Relaxed structures from a DFT study of these cases:
- 1,2,4-triazole adsorbed on bare TiN(100)
- the reaction triazole → C2H2N3* + H* (by N-H scission, with the H going to the surface's N; triazole = 1,2,4-triazole) on bare TiN(100)
- the reaction triazole → C2H2N3* + H* (by N-H scission, on the surface's metal atoms; triazole = 1,2,4-triazole) on bare TiN(100)
- the reaction triazole → C2H3N3* (with its ring open; triazole = 1,2,4-triazole) on bare TiN(100)

They can include metastable forms and reference structures, such as a clean host or a free molecule. Learned potentials proposed many of the starting structures, and made any amorphous part.

A slab (C2H3N55Ti52), relaxed in r2SCAN+rVV10 with the first 52 atoms held:
112
Lattice="10.77 0 0 0 10.77 0 0 0 25" pbc="T T F"
N 0 0 6
Ti 2.071 0.414 6
N 4.142 0.828 6
Ti 6.214 1.243 6
N 8.285 1.657 6
Ti 10.356 2.071 6
N 1.657 2.485 6
Ti 3.728 2.9 6
N 5.799 3.314 6
Ti 7.87 3.728 6
N 9.942 4.142 6
Ti 1.243 4.557 6
N 3.314 4.971 6
Ti 5.385 5.385 6
N 7.456 5.799 6
Ti 9.527 6.214 6
N 0.828 6.628 6
Ti 2.9 7.042 6
N 4.971 7.456 6
Ti 7.042 7.87 6
N 9.113 8.285 6
Ti 0.414 8.699 6
N 2.485 9.113 6
Ti 4.557 9.527 6
N 6.628 9.942 6
Ti 8.699 10.356 6
Ti 0 0 8.112
N 2.071 0.414 8.112
Ti 4.142 0.828 8.112
N 6.214 1.243 8.112
Ti 8.285 1.657 8.112
N 10.356 2.071 8.112
Ti 1.657 2.485 8.112
N 3.728 2.9 8.112
Ti 5.799 3.314 8.112
N 7.87 3.728 8.112
Ti 9.942 4.142 8.112
N 1.243 4.557 8.112
Ti 3.314 4.971 8.112
N 5.385 5.385 8.112
Ti 7.456 5.799 8.112
N 9.527 6.214 8.112
Ti 0.828 6.628 8.112
N 2.9 7.042 8.112
Ti 4.971 7.456 8.112
N 7.042 7.87 8.112
Ti 9.113 8.285 8.112
N 0.414 8.699 8.112
Ti 2.485 9.113 8.112
N 4.557 9.527 8.112
Ti 6.628 9.942 8.112
N 8.699 10.356 8.112
N 0 -0.001 10.237
Ti 2.051 0.412 10.24
N 4.138 0.827 10.242
Ti 6.217 1.242 10.223
N 8.286 1.658 10.241
Ti 10.359 2.051 10.235
N 1.657 2.485 10.241
Ti 3.728 2.899 10.225
N 5.799 3.313 10.239
Ti 7.87 3.729 10.226
N 9.943 4.139 10.241
Ti 1.244 4.553 10.222
N 3.314 4.97 10.239
Ti 5.385 5.384 10.226
N 7.457 5.8 10.24
Ti 9.528 6.218 10.222
N 0.828 6.63 10.241
Ti 2.899 7.04 10.226
N 4.97 7.456 10.239
Ti 7.041 7.871 10.225
N 9.113 8.286 10.241
Ti 0.411 8.718 10.234
N 2.484 9.113 10.242
Ti 4.553 9.528 10.221
N 6.631 9.942 10.244
Ti 8.718 10.36 10.251
Ti 4.141 0.83 12.234
Ti 8.281 1.673 12.232
Ti 1.658 2.494 12.235
Ti 5.795 3.314 12.235
Ti 9.943 4.148 12.233
Ti 3.314 4.972 12.235
Ti 7.454 5.796 12.235
Ti 0.83 6.626 12.233
Ti 4.972 7.454 12.235
Ti 9.112 8.269 12.233
Ti 2.493 9.105 12.235
Ti 6.612 9.94 12.233
Ti 0.022 0.001 12.327
N 2.085 0.418 12.397
N 6.211 1.244 12.395
N 10.352 2.089 12.373
N 3.729 2.902 12.392
N 7.869 3.729 12.391
N 1.244 4.557 12.39
N 5.384 5.385 12.391
N 9.526 6.214 12.392
N 2.901 7.04 12.391
N 7.04 7.868 12.394
N 0.418 8.682 12.373
N 4.558 9.526 12.394
N 8.684 10.352 12.425
H 8.769 10.371 14.565
N 10.747 10.764 14.563
N 9.571 10.531 15.178
H 1.864 0.37 15.402
C 0.819 0.163 15.572
C 9.75 10.57 16.506
N 0.247 0.051 16.791
H 8.952 10.412 17.214

A slab (C2H3N55Ti52), relaxed in r2SCAN+rVV10 with the first 52 atoms held:
112
Lattice="10.77 0 0 0 10.77 0 0 0 25" pbc="T T F"
N 0 0 6
Ti 2.071 0.414 6
N 4.142 0.828 6
Ti 6.214 1.243 6
N 8.285 1.657 6
Ti 10.356 2.071 6
N 1.657 2.485 6
Ti 3.728 2.9 6
N 5.799 3.314 6
Ti 7.87 3.728 6
N 9.942 4.142 6
Ti 1.243 4.557 6
N 3.314 4.971 6
Ti 5.385 5.385 6
N 7.456 5.799 6
Ti 9.527 6.214 6
N 0.828 6.628 6
Ti 2.9 7.042 6
N 4.971 7.456 6
Ti 7.042 7.87 6
N 9.113 8.285 6
Ti 0.414 8.699 6
N 2.485 9.113 6
Ti 4.557 9.527 6
N 6.628 9.942 6
Ti 8.699 10.356 6
Ti 0 0 8.112
N 2.071 0.414 8.112
Ti 4.142 0.828 8.112
N 6.214 1.243 8.112
Ti 8.285 1.657 8.112
N 10.356 2.071 8.112
Ti 1.657 2.485 8.112
N 3.728 2.9 8.112
Ti 5.799 3.314 8.112
N 7.87 3.728 8.112
Ti 9.942 4.142 8.112
N 1.243 4.557 8.112
Ti 3.314 4.971 8.112
N 5.385 5.385 8.112
Ti 7.456 5.799 8.112
N 9.527 6.214 8.112
Ti 0.828 6.628 8.112
N 2.9 7.042 8.112
Ti 4.971 7.456 8.112
N 7.042 7.87 8.112
Ti 9.113 8.285 8.112
N 0.414 8.699 8.112
Ti 2.485 9.113 8.112
N 4.557 9.527 8.112
Ti 6.628 9.942 8.112
N 8.699 10.356 8.112
Ti 2.073 0.414 10.225
N 4.143 0.828 10.24
Ti 6.214 1.243 10.226
N 8.286 1.654 10.242
Ti 10.356 2.067 10.223
N 1.657 2.485 10.24
Ti 3.728 2.899 10.226
N 5.8 3.314 10.24
Ti 7.871 3.732 10.222
N 9.94 4.145 10.242
Ti 1.242 4.555 10.225
N 3.314 4.971 10.239
Ti 5.383 5.385 10.225
N 7.457 5.8 10.242
Ti 9.524 6.233 10.242
N 0.827 6.627 10.242
Ti 2.896 7.042 10.222
N 4.974 7.457 10.242
Ti 7.062 7.874 10.236
N 9.113 8.285 10.241
Ti 0.394 8.696 10.236
N 2.482 9.112 10.242
Ti 4.56 9.527 10.221
N 6.629 9.941 10.242
Ti 8.703 10.336 10.241
N 0.001 10.768 10.242
Ti 0.007 0.005 12.235
Ti 4.142 0.829 12.235
Ti 8.283 1.66 12.232
Ti 1.658 2.487 12.235
Ti 5.799 3.312 12.235
Ti 9.942 4.136 12.232
Ti 3.316 4.969 12.235
Ti 7.449 5.795 12.233
Ti 0.837 6.626 12.233
Ti 4.968 7.457 12.234
Ti 2.488 9.112 12.234
Ti 6.621 9.943 12.234
Ti 9.114 8.29 12.336
N 2.073 0.416 12.391
N 6.213 1.244 12.394
N 10.357 2.073 12.395
N 3.728 2.899 12.393
N 7.87 3.727 12.396
N 1.244 4.555 12.396
N 5.383 5.384 12.391
N 9.53 6.201 12.398
N 2.901 7.041 12.392
N 7.026 7.866 12.378
N 0.431 8.702 12.379
N 4.556 9.528 12.391
N 8.696 10.369 12.395
N 9.111 8.276 14.581
H 9.542 6.227 15.025
H 8.674 10.3 15.132
C 9.325 7.229 15.362
C 8.885 9.294 15.455
N 9.23 7.621 16.639
N 8.948 8.941 16.724
H 9.336 7.076 17.478

A slab (C2H3N55Ti52), relaxed in r2SCAN+rVV10 with the first 52 atoms held:
112
Lattice="10.77 0 0 0 10.77 0 0 0 25" pbc="T T F"
N 0 0 6
Ti 2.071 0.414 6
N 4.142 0.828 6
Ti 6.214 1.243 6
N 8.285 1.657 6
Ti 10.356 2.071 6
N 1.657 2.485 6
Ti 3.728 2.9 6
N 5.799 3.314 6
Ti 7.87 3.728 6
N 9.942 4.142 6
Ti 1.243 4.557 6
N 3.314 4.971 6
Ti 5.385 5.385 6
N 7.456 5.799 6
Ti 9.527 6.214 6
N 0.828 6.628 6
Ti 2.9 7.042 6
N 4.971 7.456 6
Ti 7.042 7.87 6
N 9.113 8.285 6
Ti 0.414 8.699 6
N 2.485 9.113 6
Ti 4.557 9.527 6
N 6.628 9.942 6
Ti 8.699 10.356 6
Ti 0 0 8.112
N 2.071 0.414 8.112
Ti 4.142 0.828 8.112
N 6.214 1.243 8.112
Ti 8.285 1.657 8.112
N 10.356 2.071 8.112
Ti 1.657 2.485 8.112
N 3.728 2.9 8.112
Ti 5.799 3.314 8.112
N 7.87 3.728 8.112
Ti 9.942 4.142 8.112
N 1.243 4.557 8.112
Ti 3.314 4.971 8.112
N 5.385 5.385 8.112
Ti 7.456 5.799 8.112
N 9.527 6.214 8.112
Ti 0.828 6.628 8.112
N 2.9 7.042 8.112
Ti 4.971 7.456 8.112
N 7.042 7.87 8.112
Ti 9.113 8.285 8.112
N 0.414 8.699 8.112
Ti 2.485 9.113 8.112
N 4.557 9.527 8.112
Ti 6.628 9.942 8.112
N 8.699 10.356 8.112
N 0 0.001 10.241
Ti 2.072 0.414 10.226
N 4.143 0.829 10.241
Ti 6.215 1.244 10.228
N 8.285 1.655 10.246
Ti 10.355 2.071 10.226
N 1.657 2.486 10.241
Ti 3.729 2.901 10.227
N 5.8 3.314 10.242
Ti 7.87 3.728 10.226
N 9.941 4.144 10.244
Ti 1.242 4.557 10.227
N 3.313 4.972 10.241
Ti 5.384 5.385 10.227
N 7.455 5.799 10.242
Ti 9.526 6.219 10.232
N 0.828 6.628 10.24
Ti 2.898 7.041 10.225
N 4.972 7.456 10.242
Ti 7.048 7.872 10.224
N 9.112 8.284 10.231
Ti 0.408 8.698 10.235
N 2.485 9.113 10.242
Ti 4.56 9.527 10.225
N 6.628 9.942 10.241
Ti 8.7 10.349 10.246
Ti 0.01 0.007 12.233
Ti 4.141 0.83 12.237
Ti 8.283 1.663 12.242
Ti 1.657 2.49 12.237
Ti 5.798 3.314 12.238
Ti 9.941 4.147 12.242
Ti 3.315 4.973 12.238
Ti 7.453 5.798 12.24
Ti 0.83 6.623 12.236
Ti 4.973 7.456 12.238
Ti 9.112 8.27 12.247
Ti 2.491 9.112 12.235
Ti 6.618 9.939 12.238
N 2.072 0.416 12.392
N 6.212 1.244 12.39
N 10.358 2.073 12.39
N 3.728 2.901 12.391
N 7.869 3.726 12.392
N 1.243 4.557 12.389
N 5.384 5.385 12.392
N 9.525 6.211 12.385
N 2.9 7.042 12.392
N 7.037 7.868 12.353
N 0.42 8.702 12.394
N 4.557 9.527 12.39
N 8.699 10.359 12.429
H 8.9 9.524 14.515
N 8.94 8.619 14.984
H 0.256 8.153 15.096
C 10.013 7.872 15.34
N 7.802 8.038 15.439
N 9.619 6.801 15.994
C 8.266 6.95 16.025
H 7.605 6.24 16.499

A slab (C2H3N55Ti52), relaxed in r2SCAN+rVV10 with the first 52 atoms held:
112
Lattice="10.77 0 0 0 10.77 0 0 0 25" pbc="T T F"
N 0 0 6
Ti 2.071 0.414 6
N 4.142 0.828 6
Ti 6.214 1.243 6
N 8.285 1.657 6
Ti 10.356 2.071 6
N 1.657 2.485 6
Ti 3.728 2.9 6
N 5.799 3.314 6
Ti 7.87 3.728 6
N 9.942 4.142 6
Ti 1.243 4.557 6
N 3.314 4.971 6
Ti 5.385 5.385 6
N 7.456 5.799 6
Ti 9.527 6.214 6
N 0.828 6.628 6
Ti 2.9 7.042 6
N 4.971 7.456 6
Ti 7.042 7.87 6
N 9.113 8.285 6
Ti 0.414 8.699 6
N 2.485 9.113 6
Ti 4.557 9.527 6
N 6.628 9.942 6
Ti 8.699 10.356 6
Ti 0 0 8.112
N 2.071 0.414 8.112
Ti 4.142 0.828 8.112
N 6.214 1.243 8.112
Ti 8.285 1.657 8.112
N 10.356 2.071 8.112
Ti 1.657 2.485 8.112
N 3.728 2.9 8.112
Ti 5.799 3.314 8.112
N 7.87 3.728 8.112
Ti 9.942 4.142 8.112
N 1.243 4.557 8.112
Ti 3.314 4.971 8.112
N 5.385 5.385 8.112
Ti 7.456 5.799 8.112
N 9.527 6.214 8.112
Ti 0.828 6.628 8.112
N 2.9 7.042 8.112
Ti 4.971 7.456 8.112
N 7.042 7.87 8.112
Ti 9.113 8.285 8.112
N 0.414 8.699 8.112
Ti 2.485 9.113 8.112
N 4.557 9.527 8.112
Ti 6.628 9.942 8.112
N 8.699 10.356 8.112
Ti 2.075 0.414 10.222
N 4.144 0.829 10.242
Ti 6.217 1.223 10.235
N 8.285 1.655 10.241
Ti 10.357 2.07 10.226
N 1.658 2.485 10.24
Ti 3.729 2.901 10.225
N 5.8 3.311 10.241
Ti 7.87 3.723 10.222
N 9.941 4.142 10.239
Ti 1.244 4.557 10.225
N 3.315 4.972 10.239
Ti 5.385 5.389 10.222
N 7.455 5.802 10.241
Ti 9.527 6.213 10.226
N 0.828 6.629 10.239
Ti 2.899 7.042 10.225
N 4.971 7.457 10.242
Ti 7.039 7.89 10.234
N 9.111 8.285 10.241
Ti 0.41 8.699 10.223
N 2.489 9.114 10.242
Ti 4.577 9.53 10.24
N 6.628 9.941 10.237
N 10.767 10.769 10.244
Ti 8.681 10.352 10.252
Ti 0.016 0.001 12.233
Ti 4.136 0.836 12.235
Ti 8.285 1.673 12.232
Ti 1.656 2.488 12.235
Ti 5.797 3.317 12.233
Ti 9.944 4.146 12.234
Ti 3.314 4.969 12.235
Ti 7.455 5.795 12.233
Ti 0.832 6.628 12.235
Ti 4.969 7.446 12.236
Ti 9.117 8.27 12.233
Ti 2.488 9.112 12.234
Ti 6.605 9.938 12.327
N 2.069 0.416 12.394
N 6.209 1.26 12.374
N 10.358 2.074 12.394
N 3.727 2.902 12.391
N 7.871 3.728 12.391
N 1.243 4.557 12.391
N 5.384 5.384 12.39
N 9.529 6.213 12.392
N 2.899 7.04 12.392
N 7.046 7.852 12.373
N 0.417 8.697 12.394
N 4.542 9.524 12.397
N 8.714 10.359 12.426
N 6.651 9.938 14.563
H 8.627 10.34 14.563
N 7.828 10.169 15.177
H 4.769 9.544 15.405
C 5.813 9.755 15.574
C 7.654 10.117 16.505
N 6.389 9.857 16.791
H 8.454 10.271 17.211

A slab (C2H3N55Ti52), relaxed in r2SCAN+rVV10 with the first 52 atoms held:
112
Lattice="10.77 0 0 0 10.77 0 0 0 25" pbc="T T F"
N 0 0 6
Ti 2.071 0.414 6
N 4.142 0.828 6
Ti 6.214 1.243 6
N 8.285 1.657 6
Ti 10.356 2.071 6
N 1.657 2.485 6
Ti 3.728 2.9 6
N 5.799 3.314 6
Ti 7.87 3.728 6
N 9.942 4.142 6
Ti 1.243 4.557 6
N 3.314 4.971 6
Ti 5.385 5.385 6
N 7.456 5.799 6
Ti 9.527 6.214 6
N 0.828 6.628 6
Ti 2.9 7.042 6
N 4.971 7.456 6
Ti 7.042 7.87 6
N 9.113 8.285 6
Ti 0.414 8.699 6
N 2.485 9.113 6
Ti 4.557 9.527 6
N 6.628 9.942 6
Ti 8.699 10.356 6
Ti 0 0 8.112
N 2.071 0.414 8.112
Ti 4.142 0.828 8.112
N 6.214 1.243 8.112
Ti 8.285 1.657 8.112
N 10.356 2.071 8.112
Ti 1.657 2.485 8.112
N 3.728 2.9 8.112
Ti 5.799 3.314 8.112
N 7.87 3.728 8.112
Ti 9.942 4.142 8.112
N 1.243 4.557 8.112
Ti 3.314 4.971 8.112
N 5.385 5.385 8.112
Ti 7.456 5.799 8.112
N 9.527 6.214 8.112
Ti 0.828 6.628 8.112
N 2.9 7.042 8.112
Ti 4.971 7.456 8.112
N 7.042 7.87 8.112
Ti 9.113 8.285 8.112
N 0.414 8.699 8.112
Ti 2.485 9.113 8.112
N 4.557 9.527 8.112
Ti 6.628 9.942 8.112
N 8.699 10.356 8.112
Ti 2.073 0.414 10.226
N 4.142 0.828 10.24
Ti 6.213 1.243 10.226
N 8.285 1.654 10.242
Ti 10.356 2.067 10.223
N 1.656 2.485 10.239
Ti 3.727 2.9 10.226
N 5.8 3.314 10.24
Ti 7.87 3.732 10.222
N 9.941 4.145 10.241
Ti 1.244 4.556 10.226
N 3.314 4.971 10.239
Ti 5.384 5.385 10.226
N 7.456 5.8 10.242
Ti 9.524 6.233 10.241
N 0.827 6.627 10.242
Ti 2.895 7.042 10.222
N 4.974 7.457 10.242
Ti 7.062 7.874 10.236
N 9.113 8.285 10.24
Ti 0.395 8.694 10.235
N 2.483 9.113 10.242
Ti 4.561 9.527 10.222
N 6.629 9.941 10.241
Ti 8.703 10.337 10.241
N 0.001 10.768 10.242
Ti 0.008 0.003 12.232
Ti 4.141 0.828 12.235
Ti 8.284 1.663 12.232
Ti 1.658 2.486 12.235
Ti 5.798 3.312 12.235
Ti 9.942 4.14 12.232
Ti 3.315 4.971 12.235
Ti 7.449 5.794 12.234
Ti 0.836 6.627 12.234
Ti 4.969 7.457 12.234
Ti 2.488 9.113 12.234
Ti 6.62 9.943 12.233
Ti 9.114 8.277 12.336
N 2.072 0.415 12.392
N 6.213 1.244 12.396
N 10.357 2.072 12.395
N 3.728 2.9 12.393
N 7.869 3.726 12.394
N 1.244 4.555 12.393
N 5.384 5.384 12.392
N 9.53 6.2 12.395
N 2.9 7.041 12.392
N 7.026 7.867 12.378
N 0.431 8.703 12.378
N 4.556 9.528 12.392
N 8.697 10.369 12.397
N 9.115 8.286 14.581
H 8.765 10.348 15.033
H 9.468 6.243 15.12
C 8.941 9.337 15.367
C 9.296 7.255 15.45
N 9.018 8.934 16.642
N 9.245 7.603 16.72
H 8.93 9.481 17.482

A slab (C2H3N55Ti52), relaxed in r2SCAN+rVV10 with the first 52 atoms held:
112
Lattice="10.77 0 0 0 10.77 0 0 0 25" pbc="T T F"
N 0 0 6
Ti 2.071 0.414 6
N 4.142 0.828 6
Ti 6.214 1.243 6
N 8.285 1.657 6
Ti 10.356 2.071 6
N 1.657 2.485 6
Ti 3.728 2.9 6
N 5.799 3.314 6
Ti 7.87 3.728 6
N 9.942 4.142 6
Ti 1.243 4.557 6
N 3.314 4.971 6
Ti 5.385 5.385 6
N 7.456 5.799 6
Ti 9.527 6.214 6
N 0.828 6.628 6
Ti 2.9 7.042 6
N 4.971 7.456 6
Ti 7.042 7.87 6
N 9.113 8.285 6
Ti 0.414 8.699 6
N 2.485 9.113 6
Ti 4.557 9.527 6
N 6.628 9.942 6
Ti 8.699 10.356 6
Ti 0 0 8.112
N 2.071 0.414 8.112
Ti 4.142 0.828 8.112
N 6.214 1.243 8.112
Ti 8.285 1.657 8.112
N 10.356 2.071 8.112
Ti 1.657 2.485 8.112
N 3.728 2.9 8.112
Ti 5.799 3.314 8.112
N 7.87 3.728 8.112
Ti 9.942 4.142 8.112
N 1.243 4.557 8.112
Ti 3.314 4.971 8.112
N 5.385 5.385 8.112
Ti 7.456 5.799 8.112
N 9.527 6.214 8.112
Ti 0.828 6.628 8.112
N 2.9 7.042 8.112
Ti 4.971 7.456 8.112
N 7.042 7.87 8.112
Ti 9.113 8.285 8.112
N 0.414 8.699 8.112
Ti 2.485 9.113 8.112
N 4.557 9.527 8.112
Ti 6.628 9.942 8.112
N 8.699 10.356 8.112
N -0.001 0 10.24
Ti 2.072 0.415 10.225
N 4.143 0.829 10.239
Ti 6.213 1.247 10.222
N 8.284 1.659 10.241
Ti 10.355 2.07 10.226
N 1.657 2.486 10.239
Ti 3.728 2.9 10.225
N 5.799 3.315 10.242
Ti 7.867 3.748 10.234
N 9.94 4.142 10.241
Ti 1.239 4.557 10.223
N 3.318 4.972 10.242
Ti 5.405 5.388 10.24
N 7.456 5.799 10.237
N 0.825 6.627 10.244
Ti 2.903 7.041 10.221
N 4.972 7.456 10.241
Ti 7.045 7.851 10.235
N 9.113 8.283 10.242
Ti 0.415 8.698 10.226
N 2.486 9.113 10.24
Ti 4.558 9.529 10.225
N 6.629 9.939 10.241
Ti 8.698 10.351 10.222
Ti 9.509 6.211 10.251
Ti 0.002 0.003 12.235
Ti 4.143 0.827 12.235
Ti 8.283 1.652 12.233
Ti 1.661 2.486 12.235
Ti 5.798 3.304 12.236
Ti 9.946 4.128 12.233
Ti 3.316 4.969 12.234
Ti 0.845 6.63 12.233
Ti 4.964 7.464 12.235
Ti 9.113 8.3 12.233
Ti 2.485 9.117 12.235
Ti 6.626 9.945 12.234
Ti 7.433 5.795 12.328
N 2.072 0.415 12.391
N 6.213 1.242 12.39
N 10.357 2.071 12.392
N 3.727 2.898 12.392
N 7.874 3.71 12.373
N 1.245 4.555 12.394
N 5.371 5.382 12.397
N 9.543 6.217 12.426
N 2.898 7.044 12.393
N 7.038 7.888 12.374
N 0.416 8.702 12.394
N 4.556 9.529 12.391
N 8.7 10.356 12.391
N 7.479 5.809 14.565
H 9.455 6.204 14.562
N 8.654 6.052 15.177
H 5.591 5.448 15.408
C 6.635 5.659 15.576
C 8.473 6.042 16.505
N 7.205 5.795 16.793
H 9.269 6.214 17.211

A slab (C2H3N55Ti52), relaxed in r2SCAN+rVV10 with the first 52 atoms held:
112
Lattice="10.77 0 0 0 10.77 0 0 0 25" pbc="T T F"
N 0 0 6
Ti 2.071 0.414 6
N 4.142 0.828 6
Ti 6.214 1.243 6
N 8.285 1.657 6
Ti 10.356 2.071 6
N 1.657 2.485 6
Ti 3.728 2.9 6
N 5.799 3.314 6
Ti 7.87 3.728 6
N 9.942 4.142 6
Ti 1.243 4.557 6
N 3.314 4.971 6
Ti 5.385 5.385 6
N 7.456 5.799 6
Ti 9.527 6.214 6
N 0.828 6.628 6
Ti 2.9 7.042 6
N 4.971 7.456 6
Ti 7.042 7.87 6
N 9.113 8.285 6
Ti 0.414 8.699 6
N 2.485 9.113 6
Ti 4.557 9.527 6
N 6.628 9.942 6
Ti 8.699 10.356 6
Ti 0 0 8.112
N 2.071 0.414 8.112
Ti 4.142 0.828 8.112
N 6.214 1.243 8.112
Ti 8.285 1.657 8.112
N 10.356 2.071 8.112
Ti 1.657 2.485 8.112
N 3.728 2.9 8.112
Ti 5.799 3.314 8.112
N 7.87 3.728 8.112
Ti 9.942 4.142 8.112
N 1.243 4.557 8.112
Ti 3.314 4.971 8.112
N 5.385 5.385 8.112
Ti 7.456 5.799 8.112
N 9.527 6.214 8.112
Ti 0.828 6.628 8.112
N 2.9 7.042 8.112
Ti 4.971 7.456 8.112
N 7.042 7.87 8.112
Ti 9.113 8.285 8.112
N 0.414 8.699 8.112
Ti 2.485 9.113 8.112
N 4.557 9.527 8.112
Ti 6.628 9.942 8.112
N 8.699 10.356 8.112
Ti 2.072 0.413 10.219
N 4.143 0.83 10.235
Ti 6.213 1.252 10.213
N 8.283 1.656 10.238
Ti 10.353 2.065 10.226
N 1.659 2.483 10.237
Ti 3.732 2.899 10.219
N 5.803 3.319 10.242
Ti 7.869 3.754 10.242
N 9.942 4.139 10.237
Ti 1.24 4.556 10.229
N 3.321 4.97 10.236
Ti 5.405 5.388 10.238
Ti 9.52 6.218 10.218
N 0.827 6.624 10.235
Ti 2.894 7.041 10.221
N 4.972 7.459 10.234
Ti 7.065 7.857 10.217
Ti 0.393 8.687 10.24
N 2.481 9.113 10.237
Ti 4.557 9.533 10.215
N 6.627 9.942 10.234
Ti 8.701 10.336 10.237
N -0.001 10.764 10.243
N 7.46 5.803 10.269
N 9.113 8.28 10.269
Ti 0.009 0.011 12.242
Ti 4.144 0.83 12.231
Ti 8.273 1.628 12.233
Ti 1.679 2.479 12.232
Ti 5.806 3.302 12.241
Ti 9.956 4.026 12.218
Ti 3.344 4.959 12.233
Ti 0.942 6.641 12.217
Ti 4.942 7.473 12.225
Ti 2.49 9.132 12.231
Ti 6.602 9.952 12.223
N 7.001 7.9 12.264
N 2.076 0.414 12.387
N 6.207 1.248 12.384
N 10.365 2.054 12.402
N 3.731 2.896 12.387
N 7.879 3.723 12.396
N 1.25 4.55 12.386
N 5.378 5.387 12.421
Ti 7.354 5.815 12.361
N 9.58 6.177 12.396
N 2.91 7.047 12.399
Ti 9.074 8.378 12.361
N 0.42 8.691 12.396
N 4.552 9.537 12.385
N 8.686 10.362 12.421
H 9.561 6.19 13.418
N 7.791 6.545 14.458
N 8.562 7.695 14.457
C 7.442 6.361 15.73
C 8.601 8.09 15.729
H 6.83 5.526 16.039
H 9.141 8.973 16.036
N 7.918 7.295 16.563

A slab (C2H3N55Ti52), relaxed in r2SCAN+rVV10 with the first 52 atoms held:
112
Lattice="10.77 0 0 0 10.77 0 0 0 25" pbc="T T F"
N 0 0 6
Ti 2.071 0.414 6
N 4.142 0.828 6
Ti 6.214 1.243 6
N 8.285 1.657 6
Ti 10.356 2.071 6
N 1.657 2.485 6
Ti 3.728 2.9 6
N 5.799 3.314 6
Ti 7.87 3.728 6
N 9.942 4.142 6
Ti 1.243 4.557 6
N 3.314 4.971 6
Ti 5.385 5.385 6
N 7.456 5.799 6
Ti 9.527 6.214 6
N 0.828 6.628 6
Ti 2.9 7.042 6
N 4.971 7.456 6
Ti 7.042 7.87 6
N 9.113 8.285 6
Ti 0.414 8.699 6
N 2.485 9.113 6
Ti 4.557 9.527 6
N 6.628 9.942 6
Ti 8.699 10.356 6
Ti 0 0 8.112
N 2.071 0.414 8.112
Ti 4.142 0.828 8.112
N 6.214 1.243 8.112
Ti 8.285 1.657 8.112
N 10.356 2.071 8.112
Ti 1.657 2.485 8.112
N 3.728 2.9 8.112
Ti 5.799 3.314 8.112
N 7.87 3.728 8.112
Ti 9.942 4.142 8.112
N 1.243 4.557 8.112
Ti 3.314 4.971 8.112
N 5.385 5.385 8.112
Ti 7.456 5.799 8.112
N 9.527 6.214 8.112
Ti 0.828 6.628 8.112
N 2.9 7.042 8.112
Ti 4.971 7.456 8.112
N 7.042 7.87 8.112
Ti 9.113 8.285 8.112
N 0.414 8.699 8.112
Ti 2.485 9.113 8.112
N 4.557 9.527 8.112
Ti 6.628 9.942 8.112
N 8.699 10.356 8.112
Ti 2.078 0.411 10.226
N 4.144 0.828 10.24
Ti 6.22 1.208 10.22
N 8.286 1.651 10.241
Ti 10.358 2.061 10.226
N 1.658 2.483 10.239
Ti 3.729 2.902 10.229
N 5.802 3.309 10.243
Ti 7.87 3.726 10.224
N 9.94 4.143 10.241
Ti 1.242 4.556 10.228
N 3.314 4.974 10.238
Ti 5.387 5.393 10.225
N 7.455 5.807 10.248
Ti 9.521 6.235 10.234
N 0.824 6.629 10.239
Ti 2.893 7.046 10.225
N 4.974 7.459 10.242
Ti 7.056 7.906 10.232
Ti 0.384 8.697 10.232
N 2.489 9.114 10.246
Ti 4.598 9.533 10.222
Ti 8.666 10.326 10.237
N 9.111 8.285 10.261
N 6.629 9.941 10.259
N 10.763 10.765 10.25
Ti 0.015 0.002 12.242
Ti 4.142 0.833 12.235
Ti 8.284 1.657 12.23
Ti 1.656 2.483 12.236
Ti 5.799 3.327 12.231
Ti 9.942 4.133 12.232
Ti 3.315 4.971 12.235
Ti 7.457 5.789 12.236
Ti 0.831 6.63 12.23
Ti 4.973 7.454 12.234
Ti 2.48 9.112 12.232
N 6.208 1.268 12.33
N 7.024 7.847 12.323
N 8.709 10.367 12.343
N 2.075 0.414 12.388
N 10.357 2.07 12.387
N 3.731 2.901 12.388
N 7.87 3.725 12.389
N 1.243 4.555 12.388
N 5.383 5.386 12.388
N 9.53 6.196 12.364
N 2.898 7.044 12.386
Ti 9.099 8.299 12.413
N 0.429 8.705 12.364
N 4.548 9.525 12.358
Ti 6.606 9.946 12.685
N 6.77 10.016 14.478
N 9.18 8.039 14.554
H 9.61 7.128 14.689
C 7.588 10.457 15.386
H 7.466 0.727 15.731
C 9.001 8.6 15.729
N 8.539 9.803 16.046
H 9.346 8.029 16.598
